Relaxed structures from a DFT study of F on O's site in amorphous In-Ga-Zn oxide (In:Ga:Zn = 1:3:2)

They can include metastable forms and reference structures, such as a clean host or a free molecule. Learned potentials proposed many of the starting structures, and made any amorphous part.

A periodic cell (FGa36In12O95Zn24, charge +1), relaxed in r2SCAN:
168
Lattice="12.8947 0 0 0 12.8947 0 0 0 12.8947" pbc="T T T"
O 11.672 0.198 0.149
O 6.718 10.126 0.079
O 9.485 10.743 0.117
O 6.179 7.043 0.248
O 9.64 2.889 0.306
Ga 10.67 4.435 0.253
O 11.192 8.391 0.323
O 6.35 12.782 0.564
O 3.242 7.391 0.657
O 6.985 3.015 0.767
Zn 3.501 3.201 0.763
Ga 0.709 4.904 0.873
O 12.222 3.689 0.963
In 5.043 8.586 1.045
O 4.141 10.434 1.147
In 6.556 5.116 1.238
Zn 2.289 11.182 1.214
O 0.9 9.706 1.251
Ga 7.67 11.48 1.308
O 8.979 0.048 1.545
Ga 6.189 1.448 1.466
O 10.252 5.704 1.518
Ga 10.086 9.632 1.549
O 0.285 6.565 1.573
O 2.242 4.372 1.69
Ga 11.454 7.084 1.713
Zn 1.769 7.911 1.738
Ga 10.766 12.556 1.692
O 0.895 1.538 1.954
O 4.504 2.004 2.054
Zn 8.906 1.956 2.113
O 11.297 10.884 2.192
O 8.425 9.888 2.336
O 5.052 4.674 2.7
O 2.873 12.226 2.834
In 12.18 2.549 2.878
O 7.827 5.445 2.899
O 10.95 8.366 2.913
Zn 4.632 11.463 2.871
Zn 2.45 1.187 3.008
O 4.964 7.844 3.031
O 6.502 11.453 2.976
O 7.186 1.543 3.05
O 11.232 0.619 3.209
Ga 9.592 5.006 3.167
O 10.014 3.173 3.3
In 12.712 9.815 3.293
Ga 1.915 4.334 3.487
Ga 4.701 3.05 3.602
Ga 4.467 6.174 3.588
O 1.464 8.557 3.579
O 0.11 4.329 3.727
O 2.68 5.929 3.986
Ga 7.676 10.359 3.981
O 2.866 2.877 4.064
O 0.663 11.544 4.178
O 10.751 5.912 4.299
Ga 12.417 0.048 4.524
Ga 7.337 0.466 4.524
O 8.557 11.956 4.504
Zn 4.558 8.888 4.599
O 0.142 1.724 4.728
Zn 7.206 5.733 4.732
O 4.03 10.724 4.709
Ga 1.806 7.347 4.88
Ga 2.396 11.592 4.902
In 10.456 7.878 5.021
O 5.507 2.463 5.089
O 5.331 5.878 5.207
O 8.958 9.446 5.207
O 11.636 9.669 5.201
Ga 12.222 5.033 5.286
Zn 9.505 2.854 5.352
O 6.404 9.504 5.397
O 2.7 0.403 5.57
O 8.276 4.374 5.627
O 0.384 6.613 5.731
O 8.294 6.985 5.745
In 10.023 11.175 5.702
O 3.366 7.865 5.772
O 6.085 12.639 5.813
O 8.139 1.528 5.881
O 11.733 12.252 6.14
In 1.437 2.154 6.243
Zn 6.896 3.192 6.237
O 10.85 4.014 6.225
Ga 7.715 8.569 6.349
Zn 5.257 10.936 6.272
In 4.444 1.185 6.393
Zn 12.833 10.384 6.517
O 1.817 10.584 6.512
O 0.457 4.084 6.616
Ga 4.327 6.516 6.62
Zn 9.438 5.574 6.779
O 10.781 7.117 6.96
O 3.2 2.702 7.083
Zn 1.133 5.735 7.425
O 9.172 11.827 7.527
In 7.343 0.174 7.558
Ga 11.82 3.195 7.642
O 3.095 5.553 7.574
Zn 11.331 0.278 7.815
O 0.046 1.648 7.769
O 6.346 3.836 7.947
O 5.505 7.047 7.929
Ga 2.655 10.023 8.039
O 4.413 10.579 7.968
O 10.37 1.936 8.052
O 8.31 8.894 8.086
O 5.431 1.038 8.173
O 12.365 9.524 8.244
Ga 11.867 7.697 8.308
Ga 3.186 3.929 8.401
Zn 6.764 5.579 8.532
O 8.695 5.926 8.715
O 2.873 8.341 8.711
Ga 8.545 10.638 8.785
O 0.375 6.668 8.894
O 6.846 11.298 8.883
O 7.739 1.453 9.096
O 11.657 4.302 9.088
Ga 6.143 2.444 9.174
Ga 8.957 7.666 9.349
Ga 4.399 7.506 9.39
O 12.025 12.335 9.448
O 1.746 3.588 9.483
Zn 0.382 1.076 9.615
Ga 9.405 1.887 9.589
Ga 5.346 10.519 9.581
O 1.78 10.728 9.588
Ga 12.816 10.676 9.626
O 4.365 3.372 9.755
O 10.722 7.571 9.78
O 2.225 0.608 9.896
Zn 10.053 4.99 9.876
Zn 1.634 7.587 10.057
O 9.366 10.46 10.342
O 5.992 5.938 10.362
O 5.471 8.733 10.353
Zn 2.84 2.295 10.579
O 9.246 3.412 10.626
In 0.173 4.277 10.601
O 3.311 6.572 10.58
Ga 2.62 11.966 10.766
O 4.397 11.419 10.892
O 9.809 0.746 10.964
O 6.516 3.038 10.985
Ga 5.259 4.385 11.041
O 8.191 7.95 11.005
O 12.707 2.184 11.252
Ga 6.511 7.4 11.366
O 12.237 10.514 11.376
In 10.591 11.808 11.428
Zn 11.588 7.238 11.461
O 11.262 5.303 11.628
O 0.495 7.981 11.551
Zn 8.277 9.746 11.829
Zn 10.947 1.811 12.096
Ga 8.046 3.213 12.057
O 1.413 5.18 12.092
Ga 3.084 6.044 12.317
O 2.677 2.07 12.426
O 1.842 12.07 12.444
F 8.004 5.098 12.485
Ga 12.836 9.348 12.628
Zn 5.234 11.42 12.631
O 4.452 4.718 12.652
In 0.896 1.052 12.841

A periodic cell (FGa36In12O95Zn24, charge +1), relaxed in HSE06:
168
Lattice="12.8947 0 0 0 12.8947 0 0 0 12.8947" pbc="T T T"
O 6.865 10.312 0.005
O 11.702 0.192 0.148
O 9.703 10.726 0.073
O 9.614 2.881 0.307
Ga 10.65 4.422 0.262
O 6.157 7.084 0.269
O 11.216 8.359 0.318
O 6.28 12.843 0.617
O 3.158 7.335 0.656
O 6.95 3.064 0.777
Zn 3.492 3.212 0.767
Ga 0.682 4.869 0.878
O 12.194 3.663 0.968
In 4.887 8.485 1.078
O 4.179 10.386 1.108
O 0.896 9.688 1.235
Zn 2.306 11.152 1.189
In 6.564 5.143 1.271
Ga 7.623 11.532 1.318
O 8.978 0.026 1.511
Ga 6.167 1.505 1.498
O 10.237 5.685 1.526
Ga 10.123 9.644 1.548
O 0.245 6.516 1.583
O 2.213 4.358 1.7
Ga 11.429 7.07 1.707
Zn 1.686 7.871 1.737
Ga 10.764 12.516 1.651
O 0.907 1.544 1.95
Zn 8.924 1.921 2.132
O 4.484 2.036 2.088
O 8.455 9.925 2.299
O 11.307 10.887 2.258
O 5.053 4.689 2.723
O 2.882 12.205 2.807
In 12.182 2.526 2.873
O 7.826 5.47 2.91
O 10.954 8.358 2.905
Zn 4.632 11.433 2.853
Zn 2.471 1.174 2.982
O 6.5 11.43 2.969
O 7.199 1.538 3.061
O 4.908 7.818 3.056
O 11.236 0.612 3.162
Ga 9.583 4.999 3.178
O 10.006 3.169 3.311
In 12.721 9.811 3.306
Ga 1.886 4.317 3.491
Ga 4.673 3.074 3.631
Ga 4.439 6.154 3.636
O 1.436 8.529 3.58
O 0.086 4.301 3.731
Ga 7.702 10.365 3.946
O 2.656 5.903 4.001
O 2.847 2.878 4.078
O 0.675 11.536 4.186
O 10.735 5.913 4.306
Ga 12.407 0.031 4.489
Ga 7.344 0.479 4.548
O 8.554 11.966 4.496
Zn 4.564 8.876 4.636
O 0.131 1.7 4.721
Zn 7.199 5.755 4.744
O 4.031 10.715 4.701
Ga 1.791 7.327 4.881
Ga 2.407 11.593 4.908
In 10.464 7.885 5.008
O 5.491 2.487 5.106
O 5.32 5.88 5.238
O 8.968 9.454 5.178
O 11.635 9.67 5.195
Ga 12.204 5.02 5.282
Zn 9.493 2.876 5.361
O 6.418 9.505 5.388
O 2.718 0.401 5.565
O 8.264 4.39 5.629
O 0.368 6.59 5.717
O 8.292 7.006 5.742
In 10.015 11.18 5.688
O 3.351 7.836 5.771
O 6.087 12.658 5.822
O 8.132 1.539 5.9
O 11.713 12.254 6.109
In 1.421 2.139 6.229
O 10.838 4.029 6.246
Zn 6.891 3.205 6.253
Ga 7.738 8.593 6.339
Zn 5.277 10.944 6.25
In 4.44 1.2 6.399
Zn 12.841 10.395 6.5
O 1.831 10.587 6.511
O 0.439 4.062 6.606
Ga 4.304 6.504 6.65
Zn 9.43 5.603 6.777
O 10.766 7.156 6.948
O 3.166 2.675 7.099
Zn 1.11 5.718 7.412
O 9.142 11.821 7.491
In 7.338 0.184 7.57
Ga 11.815 3.196 7.649
O 3.069 5.518 7.561
Zn 11.353 0.287 7.798
O 0.046 1.652 7.763
O 6.385 3.842 7.979
O 5.473 7.023 7.962
Ga 2.681 10.029 8.029
O 4.44 10.572 7.957
O 10.376 1.933 8.068
O 8.309 8.904 8.082
O 5.443 1.067 8.162
O 12.384 9.536 8.227
Ga 11.856 7.724 8.294
Ga 3.162 3.909 8.407
Zn 6.766 5.591 8.572
O 8.701 5.946 8.733
O 2.888 8.352 8.71
O 0.364 6.699 8.848
Ga 8.553 10.649 8.773
O 6.859 11.309 8.898
O 7.737 1.436 9.121
O 11.664 4.292 9.104
Ga 6.156 2.453 9.187
Ga 4.396 7.522 9.416
Ga 8.963 7.686 9.359
O 12.063 12.328 9.422
O 1.742 3.58 9.508
Zn 0.407 1.07 9.605
Ga 9.404 1.874 9.601
Ga 5.357 10.529 9.577
O 1.815 10.745 9.567
Ga 12.858 10.675 9.599
O 4.366 3.39 9.752
O 10.727 7.593 9.774
O 2.246 0.612 9.902
Zn 10.045 4.97 9.88
Zn 1.623 7.577 10.025
O 9.438 10.483 10.289
O 6 5.964 10.404
O 5.463 8.749 10.369
Zn 2.861 2.293 10.592
O 9.226 3.398 10.635
In 0.154 4.213 10.623
O 3.297 6.577 10.581
Ga 2.64 11.971 10.762
O 9.858 0.725 10.943
O 4.413 11.431 10.88
O 6.504 3.054 10.996
Ga 5.253 4.404 11.042
O 8.188 8.001 11.004
O 12.712 2.156 11.265
Zn 11.597 7.209 11.447
Ga 6.522 7.443 11.386
O 12.319 10.516 11.352
In 10.677 11.805 11.381
O 0.502 7.954 11.543
O 11.25 5.277 11.639
Zn 8.387 9.819 11.818
Zn 10.939 1.79 12.116
Ga 8.027 3.234 12.069
O 1.372 5.146 12.095
Ga 3.033 6.01 12.291
O 2.67 2.077 12.435
O 1.874 12.081 12.441
F 7.993 5.12 12.502
O 4.415 4.726 12.635
Ga 12.836 9.322 12.608
Zn 5.282 11.434 12.604
In 0.91 1.041 12.848

A periodic cell (FGa36In12O95Zn24, charge -1), relaxed in r2SCAN:
168
Lattice="12.8947 0 0 0 12.8947 0 0 0 12.8947" pbc="T T T"
O 6.253 7.36 0.132
O 9.911 10.638 0.139
O 11.71 0.114 0.187
Ga 10.509 4.413 0.296
O 11.364 8.234 0.314
O 9.686 2.765 0.364
O 3.02 7.301 0.51
O 7.132 2.516 0.709
Zn 3.674 3.371 0.826
O 12.144 3.621 0.9
Ga 0.649 4.79 0.85
In 4.731 8.368 0.992
O 4.164 10.32 1.05
O 5.866 12.587 1.02
Zn 2.337 11.149 1.131
O 0.929 9.687 1.223
In 8.221 7.165 1.254
Ga 7.543 11.486 1.477
O 8.87 12.823 1.517
Ga 6.047 1.388 1.615
Ga 10.079 9.472 1.599
Ga 10.662 12.378 1.622
O 2.15 4.262 1.688
O 10.244 5.591 1.7
O 0.3 6.425 1.657
Ga 11.471 6.957 1.727
Zn 1.664 7.817 1.722
O 0.844 1.487 1.965
Zn 8.724 1.914 1.994
O 4.362 1.96 2.18
O 8.387 9.841 2.385
O 11.16 10.796 2.419
O 4.81 4.522 2.674
Zn 4.737 11.54 2.656
Zn 2.514 1.19 2.818
In 12.035 2.475 2.789
O 2.91 12.187 2.754
O 4.622 7.769 2.984
O 11.188 8.263 2.964
O 11.155 0.536 3.107
O 7.901 6.029 3.053
O 7.122 1.419 3.154
In 12.796 9.851 3.236
O 6.558 11.437 3.217
O 9.915 3.101 3.296
Ga 1.772 4.258 3.46
Ga 9.332 4.913 3.458
Ga 4.345 6.033 3.5
O 1.595 8.567 3.575
Ga 4.54 3.062 3.719
O 12.853 4.26 3.675
O 2.524 5.847 3.997
Ga 7.733 10.196 4.089
O 0.687 11.603 4.111
O 2.672 2.822 4.152
Zn 3.751 8.893 4.262
Ga 12.324 0.022 4.45
Ga 7.323 0.235 4.525
O 10.593 5.82 4.511
O 4.044 10.699 4.593
O 8.624 11.771 4.644
O 12.796 1.734 4.759
Zn 7.046 5.882 4.78
Ga 1.623 7.223 4.848
Ga 2.454 11.67 4.764
O 8.265 4.333 5.149
In 10.915 7.8 5.066
O 5.39 2.5 5.177
O 5.161 5.864 5.157
O 9.152 9.101 5.239
O 11.836 9.662 5.216
Zn 9.479 2.698 5.277
Ga 12.083 4.869 5.254
O 2.725 0.422 5.514
O 6.626 9.452 5.473
O 0.092 6.627 5.596
O 3.099 7.851 5.783
In 10.1 10.953 5.776
O 8.112 1.443 5.865
O 6.07 12.58 5.878
In 1.408 2.135 6.096
Zn 6.941 3.19 6.071
Zn 5.331 10.773 6.093
O 11.742 12.202 6.111
O 10.697 3.918 6.306
O 7.791 6.656 6.426
O 1.927 10.669 6.431
In 4.429 1.145 6.459
O 0.357 4.064 6.548
Ga 7.852 8.455 6.453
Zn 0.066 10.524 6.504
Ga 4.176 6.554 6.551
Zn 9.462 5.552 6.764
O 3.093 2.611 7.135
O 10.66 7.211 7.057
O 2.963 5.492 7.443
Zn 1.01 5.666 7.387
In 7.365 0.191 7.578
O 9.288 11.807 7.55
O 0.062 1.634 7.722
Ga 11.759 3.104 7.665
Zn 11.317 0.189 7.812
O 6.636 3.908 7.831
O 5.36 7.075 7.834
O 4.504 10.653 7.866
Ga 2.753 10.095 7.952
O 10.374 1.835 8.119
O 5.496 1.159 8.177
Zn 6.846 5.773 8.23
O 8.398 8.917 8.172
O 12.45 9.585 8.191
Ga 11.849 7.794 8.322
Ga 3.131 3.918 8.367
O 2.895 8.425 8.652
O 8.788 5.91 8.847
O 0.36 6.734 8.766
Ga 8.639 10.662 8.839
O 6.951 11.359 8.917
Ga 6.248 2.607 9.114
O 11.636 4.271 9.076
O 7.743 1.445 9.164
Ga 4.401 7.53 9.347
Ga 9.065 7.659 9.402
O 12.147 12.338 9.432
Zn 0.496 1.089 9.544
Ga 5.399 10.603 9.486
O 1.905 10.853 9.493
O 4.444 3.503 9.639
O 1.764 3.624 9.552
Ga 0.062 10.691 9.581
Ga 9.424 1.784 9.668
O 2.34 0.738 9.927
Zn 1.621 7.647 9.91
O 10.823 7.738 9.855
Zn 9.996 4.871 9.952
O 5.971 6.15 10.239
O 5.445 8.848 10.248
O 9.537 10.499 10.348
O 3.235 6.584 10.438
In 0.087 4.144 10.626
Zn 2.954 2.43 10.671
O 9.308 3.275 10.736
Ga 2.711 12.059 10.726
O 4.478 11.498 10.823
O 6.587 3.289 10.921
O 9.882 0.634 10.992
Ga 5.295 4.585 10.958
O 8.245 8.056 11.004
O 12.723 2.085 11.245
Ga 6.517 7.612 11.241
O 12.469 10.491 11.34
In 10.82 11.776 11.419
Zn 11.675 7.121 11.465
O 0.588 7.902 11.495
O 11.199 5.241 11.653
Zn 8.529 9.828 11.892
Ga 8.021 3.182 12.138
O 1.244 5.151 12.053
Ga 2.901 5.991 12.124
Zn 10.955 1.748 12.162
O 4.247 4.75 12.422
O 1.938 12.121 12.409
O 2.741 2.17 12.512
Zn 5.304 11.334 12.537
F 8.407 5.014 12.639
Ga 12.89 9.247 12.583
In 0.967 1.086 12.839
O 7 10.455 12.872

A periodic cell (FGa36In12O95Zn24, charge -1), relaxed in HSE06:
168
Lattice="12.8947 0 0 0 12.8947 0 0 0 12.8947" pbc="T T T"
O 6.24 7.4 0.133
O 9.928 10.632 0.145
O 11.706 0.107 0.184
O 9.692 2.772 0.348
Ga 10.521 4.408 0.305
O 11.363 8.233 0.31
O 3.005 7.292 0.504
O 7.147 2.49 0.696
Zn 3.661 3.37 0.814
O 12.146 3.619 0.915
Ga 0.643 4.792 0.853
In 4.701 8.351 0.999
O 4.167 10.305 1.045
O 5.859 12.588 1.037
Zn 2.341 11.142 1.13
O 0.92 9.683 1.217
In 8.215 7.18 1.267
Ga 7.55 11.493 1.489
O 8.883 12.819 1.526
Ga 6.054 1.388 1.618
Ga 10.082 9.483 1.614
Ga 10.672 12.377 1.624
O 2.142 4.261 1.687
O 10.247 5.585 1.699
O 0.277 6.419 1.652
Ga 11.453 6.964 1.72
Zn 1.636 7.811 1.704
O 0.848 1.49 1.947
Zn 8.727 1.914 1.985
O 4.374 1.972 2.169
O 8.4 9.86 2.401
O 11.18 10.799 2.416
Zn 4.74 11.535 2.647
O 4.811 4.53 2.691
Zn 2.517 1.189 2.805
In 12.05 2.469 2.793
O 2.912 12.186 2.76
O 4.593 7.764 2.981
O 11.184 8.268 2.959
O 11.179 0.538 3.102
O 7.905 6.025 3.052
O 7.125 1.412 3.154
In 12.796 9.849 3.239
O 6.562 11.439 3.222
O 9.92 3.106 3.296
Ga 1.775 4.244 3.458
Ga 9.336 4.918 3.459
Ga 4.337 6.033 3.513
O 1.575 8.551 3.569
Ga 4.54 3.061 3.711
O 12.859 4.24 3.687
O 2.519 5.83 3.997
O 2.68 2.813 4.141
Ga 7.738 10.213 4.096
O 0.695 11.589 4.119
Zn 3.722 8.888 4.267
Ga 12.335 0.01 4.446
Ga 7.33 0.243 4.534
O 10.597 5.828 4.508
O 4.034 10.69 4.597
O 8.629 11.781 4.649
O 12.828 1.712 4.749
Zn 7.052 5.891 4.784
Ga 1.614 7.206 4.833
Ga 2.46 11.675 4.776
In 10.912 7.806 5.058
O 5.383 2.508 5.175
O 8.264 4.338 5.152
O 5.162 5.885 5.16
O 9.165 9.112 5.248
O 11.832 9.66 5.208
Zn 9.476 2.713 5.276
Ga 12.081 4.868 5.253
O 2.733 0.417 5.539
O 6.649 9.468 5.483
O 0.093 6.612 5.588
O 3.082 7.828 5.776
In 10.094 10.96 5.782
O 8.111 1.448 5.87
O 6.074 12.588 5.88
In 1.405 2.129 6.104
Zn 6.94 3.188 6.075
Zn 5.332 10.78 6.089
O 11.732 12.198 6.098
O 10.7 3.93 6.312
O 7.792 6.673 6.427
O 1.924 10.673 6.443
In 4.43 1.164 6.456
O 0.349 4.056 6.549
Ga 7.87 8.467 6.456
Zn 0.063 10.513 6.5
Ga 4.165 6.545 6.555
Zn 9.464 5.57 6.767
O 10.668 7.226 7.044
O 3.084 2.61 7.133
O 2.956 5.477 7.438
Zn 1.005 5.671 7.376
O 9.265 11.794 7.541
In 7.357 0.186 7.576
O 0.065 1.644 7.722
Ga 11.763 3.115 7.668
Zn 11.345 0.206 7.8
O 6.646 3.904 7.839
O 5.34 7.051 7.847
O 4.502 10.651 7.87
Ga 2.752 10.107 7.961
O 10.385 1.84 8.12
O 5.501 1.171 8.162
Zn 6.846 5.769 8.242
O 8.405 8.921 8.177
O 12.446 9.594 8.198
Ga 11.84 7.808 8.32
Ga 3.124 3.912 8.37
O 0.354 6.754 8.742
O 2.895 8.437 8.652
Ga 8.632 10.665 8.842
O 8.795 5.916 8.851
O 6.945 11.358 8.917
Ga 6.257 2.603 9.113
O 11.652 4.26 9.095
O 7.745 1.432 9.154
Ga 4.391 7.542 9.347
Ga 9.06 7.662 9.409
O 12.163 12.342 9.416
Zn 0.508 1.08 9.542
Ga 5.396 10.605 9.486
O 1.904 10.852 9.504
O 4.445 3.504 9.632
O 1.769 3.621 9.563
Ga 0.061 10.699 9.583
Ga 9.422 1.775 9.658
O 2.349 0.725 9.931
Zn 1.614 7.64 9.901
O 10.816 7.736 9.85
Zn 10.002 4.86 9.958
O 5.443 8.847 10.24
O 5.974 6.146 10.253
O 3.233 6.6 10.443
O 9.524 10.518 10.352
In 0.096 4.121 10.638
Zn 2.967 2.416 10.664
O 9.29 3.265 10.72
Ga 2.716 12.052 10.734
O 4.48 11.491 10.829
O 6.576 3.275 10.922
O 9.908 0.629 10.971
Ga 5.296 4.579 10.952
O 8.228 8.065 10.996
Ga 6.507 7.614 11.243
O 12.737 2.079 11.257
O 12.46 10.501 11.337
In 10.811 11.77 11.428
Zn 11.674 7.118 11.46
O 0.577 7.919 11.486
O 11.205 5.232 11.663
Zn 8.537 9.825 11.902
Ga 8.02 3.183 12.13
O 1.236 5.148 12.054
Ga 2.895 5.987 12.116
Zn 10.956 1.736 12.161
O 4.239 4.749 12.407
O 1.941 12.126 12.413
O 2.741 2.161 12.505
Zn 5.319 11.335 12.544
F 8.386 5.007 12.626
Ga 12.875 9.253 12.577
In 0.977 1.085 12.835
O 7.023 10.489 12.877

A periodic cell (Ga36In12O96Zn24), relaxed in r2SCAN:
168
Lattice="12.8947 0 0 0 12.8947 0 0 0 12.8947" pbc="T T T"
O 11.471 0.02 0.179
O 9.68 2.846 0.25
Ga 10.397 4.552 0.275
O 11.2 8.443 0.326
O 9.139 10.54 0.271
O 6.571 7.157 0.395
O 3.266 7.409 0.556
O 7.137 2.498 0.757
Zn 3.643 3.343 0.803
Ga 0.66 4.918 0.827
In 5.09 8.521 0.922
O 5.897 12.533 0.915
O 12.068 3.869 0.954
O 4 10.287 1.046
Zn 2.247 11.191 1.147
O 0.816 9.782 1.169
Ga 7.487 11.43 1.161
O 10.106 5.984 1.451
O 0.378 6.61 1.511
Ga 10.013 9.45 1.537
O 8.761 12.844 1.471
Ga 6.031 1.324 1.59
O 2.131 4.27 1.641
In 8.104 6.71 1.686
Ga 11.554 7.074 1.662
Zn 1.826 8.007 1.651
Ga 10.547 12.489 1.731
O 0.781 1.497 1.92
Zn 8.684 1.981 1.975
O 4.351 1.934 2.142
O 10.993 10.8 2.323
O 8.541 8.706 2.435
O 4.846 4.511 2.685
O 6.608 10.697 2.718
Zn 4.725 11.323 2.654
O 2.917 12.186 2.749
Zn 2.465 1.181 2.814
In 12.024 2.583 2.769
O 5 7.748 2.941
O 11.286 8.271 2.985
O 11.114 0.6 3.139
O 9.94 3.119 3.063
O 7.067 1.281 3.156
In 12.715 9.894 3.194
O 7.883 5.605 3.339
Ga 1.843 4.365 3.426
Ga 4.453 6.07 3.465
O 1.539 8.684 3.487
Ga 4.542 3.034 3.682
O 0.033 4.339 3.679
Ga 9.326 4.596 3.902
O 2.604 5.982 3.866
Ga 7.727 9.823 3.905
O 2.666 2.863 4.106
O 0.631 11.629 4.06
Ga 12.314 0.081 4.433
O 8.468 11.557 4.418
O 10.645 5.796 4.461
Zn 4.51 8.79 4.474
O 4.089 10.661 4.533
Ga 7.404 0.214 4.56
O 12.792 1.797 4.714
Ga 2.439 11.582 4.691
Ga 1.767 7.402 4.751
In 10.864 7.814 5.014
Zn 7.006 5.63 5.057
O 5.348 2.431 5.156
Ga 12.193 5 5.248
O 5.141 5.846 5.207
O 9.011 9.027 5.229
O 11.677 9.74 5.181
O 2.666 0.378 5.431
O 6.447 9.262 5.403
O 8.337 4.102 5.458
O 0.244 6.734 5.554
O 3.281 7.898 5.731
In 9.968 10.966 5.706
O 6.048 12.524 5.769
O 8.108 1.3 5.957
In 1.422 2.19 6.002
O 11.61 12.268 6.027
Zn 6.82 3.048 6.145
Zn 5.284 10.785 6.126
Zn 9.468 2.62 6.307
In 4.349 1.059 6.412
O 10.798 4.097 6.427
O 1.836 10.616 6.355
Zn 12.857 10.593 6.445
O 7.832 6.571 6.511
Ga 7.736 8.367 6.472
O 0.449 4.178 6.555
Ga 4.201 6.563 6.643
Zn 9.563 5.631 6.989
O 10.728 7.255 7.014
O 3.076 2.587 7.094
Zn 1.062 5.89 7.323
O 2.955 5.493 7.448
O 9.175 11.706 7.498
In 7.254 0.085 7.566
Zn 11.373 0.326 7.692
O 0.053 1.722 7.667
Ga 11.958 3.292 7.686
O 4.33 10.819 7.813
O 6.667 3.811 7.899
Ga 2.636 10.093 7.922
O 10.308 1.957 8.001
O 5.396 6.99 7.963
O 5.436 1.109 8.113
O 12.331 9.709 8.145
O 8.333 8.847 8.174
Ga 3.05 3.895 8.329
Ga 11.852 7.911 8.302
Zn 6.845 5.667 8.383
O 2.935 8.438 8.617
O 0.364 6.855 8.769
Ga 8.505 10.602 8.803
O 6.817 11.296 8.761
O 8.833 5.886 8.903
O 7.701 1.329 9.131
Ga 6.204 2.488 9.139
O 11.691 4.284 9.172
O 12.131 12.467 9.279
Ga 9.039 7.653 9.438
Ga 5.247 10.654 9.436
Zn 0.433 1.148 9.528
O 1.709 3.57 9.534
Ga 4.507 7.689 9.457
O 1.752 10.791 9.51
Ga 9.361 1.776 9.602
O 4.376 3.424 9.581
Ga 12.777 10.804 9.572
O 10.799 7.881 9.814
O 2.252 0.72 9.875
Zn 1.674 7.697 9.938
Zn 10.035 4.841 10.022
O 5.484 9.022 10.197
O 6.113 5.902 10.381
O 3.321 6.688 10.49
O 9.109 10.459 10.468
Zn 2.936 2.359 10.618
O 9.158 3.275 10.618
In 0.142 4.186 10.715
Ga 2.578 12.037 10.676
O 4.371 11.625 10.771
O 9.913 0.621 10.876
Ga 5.199 4.399 10.948
O 6.448 3.044 10.981
O 8.301 7.764 11.11
O 12.694 2.12 11.301
O 12.114 10.557 11.291
Zn 11.687 7.181 11.364
O 0.523 8.057 11.473
O 11.21 5.326 11.634
In 10.364 11.675 11.617
Ga 7.248 6.407 11.719
Zn 7.933 9.541 11.751
O 1.325 5.276 12.043
Zn 10.904 1.723 12.129
Ga 7.962 3.232 12.138
Ga 3.024 6.096 12.188
O 4.26 4.736 12.448
O 1.808 12.097 12.371
O 2.753 2.137 12.47
Ga 12.784 9.4 12.53
Zn 5.006 11.321 12.526
O 8.249 5.093 12.57
In 0.967 1.101 12.805
O 6.528 10.113 12.889
